Relaxed crystal structures

Ir2GeSi (P21/c), relaxed in r2SCAN:
{"group": "P2_1/c", "cell": {"a": 6.831, "b": 5.576, "c": 7.117, "beta": 119}, "sites": [["Ir", "4e", 0.2524, 0.0052, 0.1983], ["Ir", "4e", 0.2947, 1.0003, 0.7901], ["Si", "4e", 0.4067, 0.1866, 0.5546], ["Ge", "4e", 0.0863, 0.8151, 0.4115]]}

RuIrSiP (P21/c), relaxed in r2SCAN:
{"group": "P2_1/c", "cell": {"a": 6.603, "b": 5.51, "c": 6.942, "beta": 119.09}, "sites": [["Ir", "4e", 0.213, 0.0068, 0.2125], ["Ru", "4e", 0.247, 0.9911, 0.8068], ["Si", "4e", 0.4112, 0.1853, 0.5866], ["P", "4e", 0.1006, 0.8174, 0.4497]]}

RuIrSiP (Pmn21), relaxed in r2SCAN:
{"group": "Pmn2_1", "cell": {"a": 3.217, "b": 5.532, "c": 6.186}, "sites": [["Ir", "2a", 0, 0.7461, 0.204], ["Ru", "2a", 0, 0.2563, 0.2927], ["Si", "2a", 0, 0.9408, 0.5627], ["P", "2a", 0, 0.4254, 0.9355]]}

Ru2Ir2Si3P (P21/c), relaxed in r2SCAN:
{"group": "P2_1/c", "cell": {"a": 12.178, "b": 5.614, "c": 7.055, "beta": 115.51}, "sites": [["P", "4e", 0.0491, 0.8099, 0.4441], ["Ru", "4e", 0.1074, 0.0034, 0.2027], ["Ru", "4e", 0.1296, 0.9949, 0.7921], ["Si", "4e", 0.197, 0.1862, 0.5519], ["Si", "4e", 0.2933, 0.8169, 0.4444], ["Ir", "4e", 0.3604, 0.0006, 0.2063], ["Ir", "4e", 0.3827, 0.9994, 0.7971], ["Si", "4e", 0.4511, 0.183, 0.5589]]}

Ru2Ir2Si3As (P21/c), relaxed in r2SCAN:
{"group": "P2_1/c", "cell": {"a": 12.238, "b": 5.679, "c": 7.142, "beta": 115.36}, "sites": [["As", "4e", 0.05, 0.8091, 0.4399], ["Ru", "4e", 0.1195, 0.0045, 0.2053], ["Ru", "4e", 0.1416, 1.0007, 0.7981], ["Si", "4e", 0.2022, 0.1874, 0.5514], ["Si", "4e", 0.2976, 0.8122, 0.4445], ["Ir", "4e", 0.3648, 0.0012, 0.2076], ["Ir", "4e", 0.3873, 0.9989, 0.7946], ["Si", "4e", 0.4509, 0.1853, 0.5542]]}

Rh2Ir2Si3As (P21/c), relaxed in r2SCAN:
{"group": "P2_1/c", "cell": {"a": 13.518, "b": 5.52, "c": 7.061, "beta": 118.69}, "sites": [["As", "4e", 0.045, 0.8128, 0.4164], ["Rh", "4e", 0.1218, 0.0001, 0.1984], ["Rh", "4e", 0.1447, 1.0038, 0.7922], ["Si", "4e", 0.2113, 0.1876, 0.565], ["Si", "4e", 0.3011, 0.8199, 0.4335], ["Ir", "4e", 0.3635, -0.0035, 0.2033], ["Ir", "4e", 0.3862, 1.0027, 0.7941], ["Si", "4e", 0.4551, 0.1802, 0.5682]]}

Rh2Ir2Si3Sb (P21/c), relaxed in r2SCAN:
{"group": "P2_1/c", "cell": {"a": 13.648, "b": 5.588, "c": 7.174, "beta": 117.9}, "sites": [["Sb", "4e", 0.0424, 0.7998, 0.4082], ["Rh", "4e", 0.1403, 0.0096, 0.2125], ["Rh", "4e", 0.1607, 0.0006, 0.8001], ["Si", "4e", 0.2197, 0.1886, 0.5657], ["Si", "4e", 0.3099, 0.8149, 0.4421], ["Ir", "4e", 0.3681, 0.9975, 0.2078], ["Ir", "4e", 0.3907, 0.0022, 0.7956], ["Si", "4e", 0.4552, 0.1815, 0.565]]}

Ir4Si3Te (P21/c), relaxed in r2SCAN:
{"group": "P2_1/c", "cell": {"a": 16.131, "b": 5.62, "c": 7.07, "beta": 122.26}, "sites": [["Te", "4e", 0.0949, 0.8198, 0.2967], ["Ir", "4e", 0.193, 0.0085, 0.1276], ["Ir", "4e", 0.2114, -0.0125, 0.7203], ["Si", "4e", 0.2492, 0.1911, 0.4793], ["Si", "4e", 0.3353, 0.8157, 0.3925], ["Ir", "4e", 0.393, 1.0019, 0.1731], ["Ir", "4e", 0.4054, -0.0025, 0.7616], ["Si", "4e", 0.4594, 0.1852, 0.54]]}

Ir4Si3Sb (P21/c), relaxed in r2SCAN:
{"group": "P2_1/c", "cell": {"a": 15.259, "b": 5.633, "c": 7.185, "beta": 127.11}, "sites": [["Sb", "4e", 0.055, 0.8047, 0.2179], ["Ir", "4e", 0.1514, 0.0265, 0.0452], ["Ir", "4e", 0.1799, -0.02, 0.6605], ["Si", "4e", 0.2226, 0.1852, 0.4248], ["Si", "4e", 0.3167, 0.8143, 0.3589], ["Ir", "4e", 0.3797, 1.0032, 0.1555], ["Ir", "4e", 0.3972, -0.003, 0.7412], ["Si", "4e", 0.4546, 0.1876, 0.5306]]}

Rh2Ir2Si3As (P21/c), relaxed in r2SCAN:
{"group": "P2_1/c", "cell": {"a": 14.998, "b": 5.571, "c": 7.096, "beta": 128.19}, "sites": [["As", "4e", 0.0574, 0.8103, 0.2192], ["Rh", "4e", 0.1385, 0.0201, 0.0244], ["Rh", "4e", 0.1617, 0.9774, 0.6423], ["Si", "4e", 0.2113, 0.1846, 0.4132], ["Si", "4e", 0.3083, 0.813, 0.348], ["Ir", "4e", 0.3724, 0.003, 0.1458], ["Ir", "4e", 0.3915, 0.9974, 0.7379], ["Si", "4e", 0.4531, 0.1854, 0.5324]]}

Rh2Ir2Si3As (Pc), relaxed in r2SCAN:
{"group": "Pc", "cell": {"a": 6.785, "b": 5.512, "c": 7.053, "beta": 118.73}, "sites": [["As", "2a", 0.087, 0.5718, 0.422], ["Rh", "2a", 0.2419, 0.7499, 0.2019], ["Rh", "2a", 0.2734, 0.7559, 0.7904], ["Si", "2a", 0.4117, 0.9357, 0.5668], ["Si", "2a", 0.5921, 0.5695, 0.437], ["Ir", "2a", 0.709, 0.7473, 0.2017], ["Ir", "2a", 0.768, 0.7547, 0.7984], ["Si", "2a", 0.9079, 0.9374, 0.5769]]}
